Relaxed structures from a DFT study of thiophene adsorbed on bare cubic TaN(100), distorted

They can include metastable forms and reference structures, such as a clean host or a free molecule. Learned potentials proposed many of the starting structures, and made any amorphous part.

A slab (C4H4N48STa48), relaxed in r2SCAN+rVV10 with the first 32 atoms held:
105
Lattice="12.4087 0 0 0 12.4087 0 0 0 26" pbc="T T F"
N 0 0 5
N 3.102 0 5
N 6.204 0 5
N 9.306 0 5
Ta 1.551 1.551 5
Ta 4.653 1.551 5
Ta 7.755 1.551 5
Ta 10.858 1.551 5
N 0 3.102 5
N 3.102 3.102 5
N 6.204 3.102 5
N 9.306 3.102 5
Ta 1.551 4.653 5
Ta 4.653 4.653 5
Ta 7.755 4.653 5
Ta 10.858 4.653 5
N 0 6.204 5
N 3.102 6.204 5
N 6.204 6.204 5
N 9.306 6.204 5
Ta 1.551 7.755 5
Ta 4.653 7.755 5
Ta 7.755 7.755 5
Ta 10.858 7.755 5
N 0 9.306 5
N 3.102 9.306 5
N 6.204 9.306 5
N 9.306 9.306 5
Ta 1.551 10.858 5
Ta 4.653 10.858 5
Ta 7.755 10.858 5
Ta 10.858 10.858 5
N 4.636 1.368 7.145
N 10.858 1.355 7.077
N 1.541 1.717 7.12
N 7.751 1.723 7.104
Ta 3.247 3.096 7.116
N 7.763 4.445 7.119
N 1.558 4.475 7.146
N 4.633 4.819 7.135
N 10.782 4.822 7.115
Ta 2.932 6.2 7.11
Ta 9.087 6.195 7.138
N 4.636 7.576 7.138
N 10.787 7.565 7.11
N 1.556 7.919 7.138
N 7.771 7.949 7.119
Ta 3.25 9.296 7.117
N 1.549 10.667 7.121
N 7.762 10.668 7.115
N 4.636 11.024 7.135
N 10.847 11.032 7.093
Ta 2.935 12.401 7.124
Ta 9.101 12.403 7.073
Ta 9.496 3.069 7.164
Ta 12.252 3.101 7.218
Ta 0.063 6.195 7.215
Ta 6.331 6.201 7.218
Ta 9.513 9.319 7.162
Ta 12.253 9.295 7.205
Ta 6.091 3.076 7.275
Ta 6.094 9.314 7.267
Ta 0.087 12.387 7.292
Ta 6.349 12.405 7.269
Ta 1.468 1.472 9.221
Ta 4.744 1.637 9.235
Ta 4.739 4.576 9.225
Ta 7.66 4.681 9.216
Ta 10.967 4.739 9.23
Ta 1.404 4.763 9.246
Ta 1.409 7.647 9.238
Ta 7.654 7.731 9.218
Ta 10.963 7.673 9.223
Ta 4.742 7.821 9.23
Ta 4.733 10.761 9.227
Ta 1.454 10.93 9.22
N 9.285 12.392 9.165
Ta 10.898 1.542 9.264
N 9.312 3.131 9.346
N 9.316 9.262 9.316
Ta 7.667 10.9 9.289
Ta 10.916 10.912 9.344
Ta 7.688 1.501 9.358
N 3.094 3.103 9.364
N 3.082 6.199 9.358
N 9.272 6.204 9.407
N 3.094 9.29 9.363
N 3.082 12.402 9.376
N 0.03 3.114 9.567
N 6.138 6.198 9.633
N 0.021 9.296 9.569
N 6.074 12.405 9.58
N 0.007 0.019 9.679
N 6.259 3.109 9.706
N 6.251 9.293 9.73
N 12.383 6.206 9.945
C 8.298 0.97 11.523
C 10.252 11.428 11.501
S 10.156 0.884 11.694
C 8.846 11.009 11.733
C 7.886 11.975 11.768
H 8.629 9.971 11.964
H 6.855 11.758 12.028
H 7.924 1.651 12.291
H 10.916 11.054 12.285

A slab (C4H4N48STa48), relaxed in rev-vdW-DF2 with the first 32 atoms held:
105
Lattice="12.4534 0 0 0 12.4534 0 0 0 26.0936" pbc="T T F"
N 0 0 5.018
N 3.113 0 5.018
N 6.226 0 5.018
N 9.339 0 5.018
Ta 1.557 1.557 5.018
Ta 4.67 1.557 5.018
Ta 7.783 1.557 5.018
Ta 10.897 1.557 5.018
N 0 3.113 5.018
N 3.113 3.113 5.018
N 6.226 3.113 5.018
N 9.339 3.113 5.018
Ta 1.557 4.67 5.018
Ta 4.67 4.67 5.018
Ta 7.783 4.67 5.018
Ta 10.897 4.67 5.018
N 0 6.226 5.018
N 3.113 6.226 5.018
N 6.226 6.226 5.018
N 9.339 6.226 5.018
Ta 1.557 7.783 5.018
Ta 4.67 7.783 5.018
Ta 7.783 7.783 5.018
Ta 10.897 7.783 5.018
N 0 9.339 5.018
N 3.113 9.339 5.018
N 6.226 9.339 5.018
N 9.339 9.339 5.018
Ta 1.557 10.897 5.018
Ta 4.67 10.897 5.018
Ta 7.783 10.897 5.018
Ta 10.897 10.897 5.018
N 10.9 1.38 7.114
N 7.775 1.722 7.119
N 7.786 10.718 7.136
N 10.892 11.059 7.12
Ta 9.157 12.451 7.112
N 4.662 1.38 7.168
N 1.548 1.719 7.153
Ta 3.257 3.106 7.161
Ta 9.502 3.092 7.191
N 1.566 4.494 7.166
N 7.79 4.485 7.163
N 4.652 4.832 7.164
N 10.856 4.841 7.159
Ta 2.956 6.224 7.157
Ta 6.342 6.224 7.25
Ta 9.157 6.223 7.167
N 4.655 7.614 7.164
N 10.866 7.6 7.156
N 1.563 7.947 7.162
N 7.792 7.961 7.161
Ta 3.259 9.336 7.161
Ta 9.518 9.347 7.186
N 1.556 10.718 7.155
N 4.661 11.063 7.16
Ta 2.958 12.448 7.169
Ta 6.367 -0.001 7.288
Ta 6.118 3.095 7.288
Ta 12.312 3.112 7.258
Ta 0.097 6.219 7.253
Ta 6.118 9.347 7.283
Ta 12.315 9.337 7.259
Ta 0.094 12.435 7.296
N 9.34 12.439 9.215
Ta 1.494 1.51 9.263
Ta 4.743 1.628 9.274
Ta 10.935 1.56 9.312
Ta 4.746 4.622 9.273
Ta 1.458 4.735 9.274
Ta 7.696 4.709 9.271
Ta 10.974 4.683 9.268
Ta 1.457 7.724 9.27
Ta 7.693 7.743 9.27
Ta 4.745 7.825 9.275
Ta 10.976 7.774 9.265
Ta 4.73 10.821 9.268
Ta 1.488 10.931 9.266
Ta 7.722 10.942 9.334
Ta 7.746 1.51 9.394
N 3.107 3.12 9.43
N 9.344 3.141 9.417
N 3.101 6.224 9.425
N 9.318 6.226 9.439
N 3.107 9.323 9.435
N 9.345 9.296 9.383
Ta 10.942 10.922 9.38
N 3.101 12.449 9.43
N 0.01 0.008 9.639
N 6.118 0 9.589
N 0.033 3.121 9.633
N 0.025 9.333 9.65
N 6.27 3.117 9.696
N 6.173 6.223 9.68
N 6.264 9.333 9.709
N 12.418 6.226 9.765
C 10.299 11.459 11.546
C 8.341 0.967 11.56
S 10.211 0.88 11.743
C 8.889 11.041 11.768
C 7.923 12.013 11.794
H 8.671 9.998 12.015
H 6.888 11.798 12.069
H 7.962 1.652 12.335
H 10.968 11.078 12.334

A slab (C4H4N48STa48), relaxed in vdW-DF2 with the first 32 atoms held:
105
Lattice="12.7711 0 0 0 12.7711 0 0 0 26.7592" pbc="T T F"
N 0 0 5.146
N 3.193 0 5.146
N 6.385 0 5.146
N 9.578 0 5.146
Ta 1.596 1.596 5.146
Ta 4.789 1.596 5.146
Ta 7.981 1.596 5.146
Ta 11.175 1.596 5.146
N 0 3.193 5.146
N 3.193 3.193 5.146
N 6.385 3.193 5.146
N 9.578 3.193 5.146
Ta 1.596 4.789 5.146
Ta 4.789 4.789 5.146
Ta 7.981 4.789 5.146
Ta 11.175 4.789 5.146
N 0 6.385 5.146
N 3.193 6.385 5.146
N 6.385 6.385 5.146
N 9.578 6.385 5.146
Ta 1.596 7.981 5.146
Ta 4.789 7.981 5.146
Ta 7.981 7.981 5.146
Ta 11.175 7.981 5.146
N 0 9.578 5.146
N 3.193 9.578 5.146
N 6.385 9.578 5.146
N 9.578 9.578 5.146
Ta 1.596 11.175 5.146
Ta 4.789 11.175 5.146
Ta 7.981 11.175 5.146
Ta 11.175 11.175 5.146
Ta 3.13 0.145 7.339
N 11.14 1.422 7.316
N 1.481 1.727 7.348
N 8.001 1.767 7.294
Ta 3.249 3.042 7.332
N 8.043 4.583 7.333
N 11.114 4.986 7.338
Ta 3.131 6.52 7.338
N 11.13 7.822 7.333
N 8.036 8.142 7.335
Ta 3.258 9.428 7.33
N 8.012 10.96 7.313
N 1.648 11.083 7.325
N 11.125 11.378 7.326
Ta 9.324 12.756 7.317
N 4.885 1.45 7.402
Ta 9.813 3.197 7.382
Ta 12.581 3.217 7.409
N 1.648 4.692 7.358
N 4.735 4.873 7.35
Ta 6.579 6.347 7.406
Ta 9.335 6.366 7.382
N 4.889 7.814 7.388
N 1.488 8.127 7.363
Ta 9.824 9.605 7.387
Ta 12.584 9.623 7.39
N 4.733 11.251 7.351
Ta 6.56 12.742 7.444
Ta 6.356 3.159 7.527
Ta 0.041 6.388 7.516
Ta 6.344 9.555 7.515
Ta 0.012 12.761 7.54
N 9.532 12.749 9.434
Ta 4.93 4.632 9.546
Ta 1.457 4.949 9.544
Ta 11.329 7.887 9.549
Ta 4.922 10.983 9.546
Ta 1.451 1.464 9.576
Ta 11.271 1.519 9.612
Ta 4.973 1.745 9.61
N 3.236 3.183 9.591
N 9.589 3.186 9.587
Ta 7.819 4.606 9.569
Ta 11.336 4.94 9.558
N 3.174 6.377 9.607
N 9.597 6.398 9.576
Ta 1.472 7.855 9.555
Ta 4.936 8.098 9.579
Ta 7.833 8.107 9.561
N 3.216 9.54 9.598
N 9.587 9.562 9.58
Ta 7.844 11.091 9.576
Ta 1.418 11.328 9.556
N 3.12 12.755 9.581
Ta 7.919 1.603 9.683
Ta 11.255 11.343 9.743
N 0.036 3.221 9.791
N 6.368 6.358 9.773
N 0.014 9.61 9.791
N 6.275 12.735 9.78
N 0.095 0.032 10.31
N 6.38 3.204 10.329
N 12.768 6.409 10.294
N 6.38 9.546 10.316
C 8.513 1.028 11.897
C 10.512 11.837 11.927
S 10.421 0.98 12.098
C 9.1 11.425 12.196
C 8.131 12.387 12.198
H 8.89 10.396 12.467
H 7.101 12.164 12.456
H 8.13 1.727 12.644
H 11.199 11.484 12.699
